Relaxed crystal structures

ZrTa2Zn (P4/mmm), relaxed in r2SCAN:
{"group": "P4/mmm", "cell": {"a": 3.378, "c": 12.764}, "sites": [["Zr", "2g", 0, 0, 0.1321], ["Ta", "2g", 0, 0, 0.3852], ["Ta", "2h", 0.5, 0.5, 0.2686], ["Zn", "1c", 0.5, 0.5, 0], ["Zn", "1d", 0.5, 0.5, 0.5]]}

ZrTa2Zn (P4mm), relaxed in r2SCAN:
{"group": "P4mm", "cell": {"a": 3.328, "c": 13.195}, "sites": [["Zr", "1a", 0, 0, 0], ["Zn", "1b", 0.5, 0.5, 0.1287], ["Zr", "1a", 0, 0, 0.2555], ["Zn", "1b", 0.5, 0.5, 0.3845], ["Ta", "1a", 0, 0, 0.4956], ["Ta", "1b", 0.5, 0.5, 0.6153], ["Ta", "1a", 0, 0, 0.7377], ["Ta", "1b", 0.5, 0.5, 0.8604]]}

ZrTa2Zn (Pmma), relaxed in r2SCAN:
{"group": "Pmma", "cell": {"a": 4.608, "b": 3.335, "c": 9.509}, "sites": [["Zr", "2e", 0.25, 0, 0.1168], ["Zn", "2f", 0.25, 0.5, 0.8447], ["Ta", "2e", 0.25, 0, 0.6118], ["Ta", "2f", 0.25, 0.5, 0.3735]]}

ZrTa2Zn (F-43m), relaxed in r2SCAN:
{"group": "F-43m", "cell": {"a": 6.617}, "sites": [["Zr", "4a", 0, 0, 0], ["Zn", "4c", 0.25, 0.25, 0.25], ["Ta", "4b", 0.5, 0.5, 0.5], ["Ta", "4d", 0.75, 0.75, 0.75]]}

ZrTa2Zn (Pmma), relaxed in r2SCAN:
{"group": "Pmma", "cell": {"a": 4.683, "b": 3.314, "c": 93.815}, "sites": [["Zr", "2e", 0.25, 0, 0.0126], ["Zn", "2f", 0.75, 0.5, 0.0125], ["Zr", "2e", 0.75, 0, 0.0376], ["Zn", "2f", 0.25, 0.5, 0.0377], ["Zr", "2e", 0.25, 0, 0.0628], ["Zn", "2f", 0.75, 0.5, 0.0627], ["Zr", "2e", 0.75, 0, 0.0878], ["Zn", "2f", 0.25, 0.5, 0.0879], ["Zr", "2e", 0.25, 0, 0.113], ["Zn", "2f", 0.75, 0.5, 0.1129], ["Zr", "2e", 0.75, 0, 0.138], ["Zn", "2f", 0.25, 0.5, 0.1382], ["Zr", "2e", 0.25, 0, 0.1634], ["Zn", "2f", 0.75, 0.5, 0.1629], ["Zr", "2e", 0.75, 0, 0.188], ["Zn", "2f", 0.25, 0.5, 0.1889], ["Zr", "2e", 0.25, 0, 0.2141], ["Zn", "2f", 0.75, 0.5, 0.2127], ["Zr", "2e", 0.75, 0, 0.2382], ["Zn", "2f", 0.25, 0.5, 0.2406], ["Ta", "2e", 0.25, 0, 0.2643], ["Ta", "2f", 0.75, 0.5, 0.2643], ["Ta", "2e", 0.75, 0, 0.2884], ["Ta", "2f", 0.25, 0.5, 0.2889], ["Ta", "2e", 0.25, 0, 0.3137], ["Ta", "2f", 0.75, 0.5, 0.3134], ["Ta", "2e", 0.75, 0, 0.3385], ["Ta", "2f", 0.25, 0.5, 0.3384], ["Ta", "2e", 0.25, 0, 0.3632], ["Ta", "2f", 0.75, 0.5, 0.3633], ["Ta", "2e", 0.75, 0, 0.3881], ["Ta", "2f", 0.25, 0.5, 0.3882], ["Ta", "2e", 0.25, 0, 0.413], ["Ta", "2f", 0.75, 0.5, 0.413], ["Ta", "2e", 0.75, 0, 0.4379], ["Ta", "2f", 0.25, 0.5, 0.4379], ["Ta", "2e", 0.25, 0, 0.4627], ["Ta", "2f", 0.75, 0.5, 0.4627], ["Ta", "2e", 0.75, 0, 0.4876], ["Ta", "2f", 0.25, 0.5, 0.4876]]}

ZrTa2Zn (P4/nmm), relaxed in r2SCAN:
{"group": "P4/nmm", "origin": 2, "cell": {"a": 3.314, "c": 132.701}, "sites": [["Zr", "2c", 0.25, 0.25, 0.0078], ["Zn", "2c", 0.75, 0.75, 0.021], ["Zr", "2c", 0.25, 0.25, 0.0335], ["Zn", "2c", 0.75, 0.75, 0.0462], ["Zr", "2c", 0.25, 0.25, 0.0587], ["Zn", "2c", 0.75, 0.75, 0.0713], ["Zr", "2c", 0.25, 0.25, 0.0838], ["Zn", "2c", 0.75, 0.75, 0.0964], ["Zr", "2c", 0.25, 0.25, 0.109], ["Zn", "2c", 0.75, 0.75, 0.1215], ["Zr", "2c", 0.25, 0.25, 0.1341], ["Zn", "2c", 0.75, 0.75, 0.1467], ["Zr", "2c", 0.25, 0.25, 0.1592], ["Zn", "2c", 0.75, 0.75, 0.1718], ["Zr", "2c", 0.25, 0.25, 0.1844], ["Zn", "2c", 0.75, 0.75, 0.1969], ["Zr", "2c", 0.25, 0.25, 0.2095], ["Zn", "2c", 0.75, 0.75, 0.222], ["Zr", "2c", 0.25, 0.25, 0.2346], ["Zn", "2c", 0.75, 0.75, 0.2474], ["Ta", "2c", 0.25, 0.25, 0.2585], ["Ta", "2c", 0.75, 0.75, 0.2704], ["Ta", "2c", 0.25, 0.25, 0.2826], ["Ta", "2c", 0.75, 0.75, 0.2953], ["Ta", "2c", 0.25, 0.25, 0.3076], ["Ta", "2c", 0.75, 0.75, 0.32], ["Ta", "2c", 0.25, 0.25, 0.3325], ["Ta", "2c", 0.75, 0.75, 0.3449], ["Ta", "2c", 0.25, 0.25, 0.3573], ["Ta", "2c", 0.75, 0.75, 0.3697], ["Ta", "2c", 0.25, 0.25, 0.3821], ["Ta", "2c", 0.75, 0.75, 0.3945], ["Ta", "2c", 0.25, 0.25, 0.4069], ["Ta", "2c", 0.75, 0.75, 0.4193], ["Ta", "2c", 0.25, 0.25, 0.4317], ["Ta", "2c", 0.75, 0.75, 0.4441], ["Ta", "2c", 0.25, 0.25, 0.4566], ["Ta", "2c", 0.75, 0.75, 0.469], ["Ta", "2c", 0.25, 0.25, 0.4814], ["Ta", "2c", 0.75, 0.75, 0.4938]]}

ZrTa2Zn (P4/nmm), no spin, relaxed in r2SCAN:
{"group": "P4/nmm", "origin": 2, "cell": {"a": 3.315, "c": 13.376}, "sites": [["Zr", "2c", 0.25, 0.25, 0.0774], ["Zn", "2c", 0.75, 0.75, 0.2098], ["Ta", "2c", 0.25, 0.25, 0.3192], ["Ta", "2c", 0.75, 0.75, 0.44]]}

ZrTa2Zn (P4mm), relaxed in r2SCAN:
{"group": "P4mm", "cell": {"a": 3.314, "c": 132.542}, "sites": [["Zr", "1a", 0, 0, 0], ["Zn", "1b", 0.5, 0.5, 0.0129], ["Zr", "1a", 0, 0, 0.0255], ["Zn", "1b", 0.5, 0.5, 0.0382], ["Zr", "1a", 0, 0, 0.0508], ["Zn", "1b", 0.5, 0.5, 0.0634], ["Zr", "1a", 0, 0, 0.0759], ["Zn", "1b", 0.5, 0.5, 0.0885], ["Zr", "1a", 0, 0, 0.1011], ["Zn", "1b", 0.5, 0.5, 0.1136], ["Zr", "1a", 0, 0, 0.1262], ["Zn", "1b", 0.5, 0.5, 0.1388], ["Zr", "1a", 0, 0, 0.1514], ["Zn", "1b", 0.5, 0.5, 0.1639], ["Zr", "1a", 0, 0, 0.1765], ["Zn", "1b", 0.5, 0.5, 0.1891], ["Zr", "1a", 0, 0, 0.2017], ["Zn", "1b", 0.5, 0.5, 0.2142], ["Zr", "1a", 0, 0, 0.2268], ["Zn", "1b", 0.5, 0.5, 0.2394], ["Zr", "1a", 0, 0, 0.252], ["Zn", "1b", 0.5, 0.5, 0.2645], ["Zr", "1a", 0, 0, 0.2771], ["Zn", "1b", 0.5, 0.5, 0.2897], ["Zr", "1a", 0, 0, 0.3023], ["Zn", "1b", 0.5, 0.5, 0.3148], ["Zr", "1a", 0, 0, 0.3274], ["Zn", "1b", 0.5, 0.5, 0.34], ["Zr", "1a", 0, 0, 0.3526], ["Zn", "1b", 0.5, 0.5, 0.3651], ["Zr", "1a", 0, 0, 0.3777], ["Zn", "1b", 0.5, 0.5, 0.3903], ["Zr", "1a", 0, 0, 0.4029], ["Zn", "1b", 0.5, 0.5, 0.4154], ["Zr", "1a", 0, 0, 0.428], ["Zn", "1b", 0.5, 0.5, 0.4406], ["Zr", "1a", 0, 0, 0.4532], ["Zn", "1b", 0.5, 0.5, 0.4657], ["Zr", "1a", 0, 0, 0.4783], ["Zn", "1b", 0.5, 0.5, 0.4911], ["Ta", "1a", 0, 0, 0.5022], ["Ta", "1b", 0.5, 0.5, 0.5141], ["Ta", "1a", 0, 0, 0.5263], ["Ta", "1b", 0.5, 0.5, 0.539], ["Ta", "1a", 0, 0, 0.5514], ["Ta", "1b", 0.5, 0.5, 0.5638], ["Ta", "1a", 0, 0, 0.5763], ["Ta", "1b", 0.5, 0.5, 0.5887], ["Ta", "1a", 0, 0, 0.6011], ["Ta", "1b", 0.5, 0.5, 0.6136], ["Ta", "1a", 0, 0, 0.626], ["Ta", "1b", 0.5, 0.5, 0.6384], ["Ta", "1a", 0, 0, 0.6508], ["Ta", "1b", 0.5, 0.5, 0.6633], ["Ta", "1a", 0, 0, 0.6757], ["Ta", "1b", 0.5, 0.5, 0.6881], ["Ta", "1a", 0, 0, 0.7005], ["Ta", "1b", 0.5, 0.5, 0.713], ["Ta", "1a", 0, 0, 0.7254], ["Ta", "1b", 0.5, 0.5, 0.7378], ["Ta", "1a", 0, 0, 0.7503], ["Ta", "1b", 0.5, 0.5, 0.7627], ["Ta", "1a", 0, 0, 0.7751], ["Ta", "1b", 0.5, 0.5, 0.7875], ["Ta", "1a", 0, 0, 0.8], ["Ta", "1b", 0.5, 0.5, 0.8124], ["Ta", "1a", 0, 0, 0.8248], ["Ta", "1b", 0.5, 0.5, 0.8373], ["Ta", "1a", 0, 0, 0.8497], ["Ta", "1b", 0.5, 0.5, 0.8621], ["Ta", "1a", 0, 0, 0.8745], ["Ta", "1b", 0.5, 0.5, 0.887], ["Ta", "1a", 0, 0, 0.8994], ["Ta", "1b", 0.5, 0.5, 0.9118], ["Ta", "1a", 0, 0, 0.9243], ["Ta", "1b", 0.5, 0.5, 0.9367], ["Ta", "1a", 0, 0, 0.9491], ["Ta", "1b", 0.5, 0.5, 0.9616], ["Ta", "1a", 0, 0, 0.9741], ["Ta", "1b", 0.5, 0.5, 0.986]]}

ZrTa2Zn (P4mm), relaxed in r2SCAN:
{"group": "P4mm", "cell": {"a": 3.315, "c": 39.758}, "sites": [["Zr", "1a", 0, 0, 0], ["Zr", "1a", 0, 0, 0.0838], ["Zr", "1a", 0, 0, 0.1676], ["Zr", "1a", 0, 0, 0.2516], ["Zr", "1a", 0, 0, 0.3358], ["Zr", "1a", 0, 0, 0.4209], ["Ta", "1a", 0, 0, 0.5072], ["Ta", "1a", 0, 0, 0.5906], ["Ta", "1a", 0, 0, 0.6732], ["Ta", "1a", 0, 0, 0.7563], ["Ta", "1a", 0, 0, 0.8399], ["Ta", "1a", 0, 0, 0.9201], ["Ta", "1b", 0.5, 0.5, 0.4675], ["Ta", "1b", 0.5, 0.5, 0.5489], ["Ta", "1b", 0.5, 0.5, 0.6318], ["Ta", "1b", 0.5, 0.5, 0.715], ["Ta", "1b", 0.5, 0.5, 0.7975], ["Ta", "1b", 0.5, 0.5, 0.8805], ["Zn", "1b", 0.5, 0.5, 0.0421], ["Zn", "1b", 0.5, 0.5, 0.1258], ["Zn", "1b", 0.5, 0.5, 0.2095], ["Zn", "1b", 0.5, 0.5, 0.2934], ["Zn", "1b", 0.5, 0.5, 0.3777], ["Zn", "1b", 0.5, 0.5, 0.9572]]}
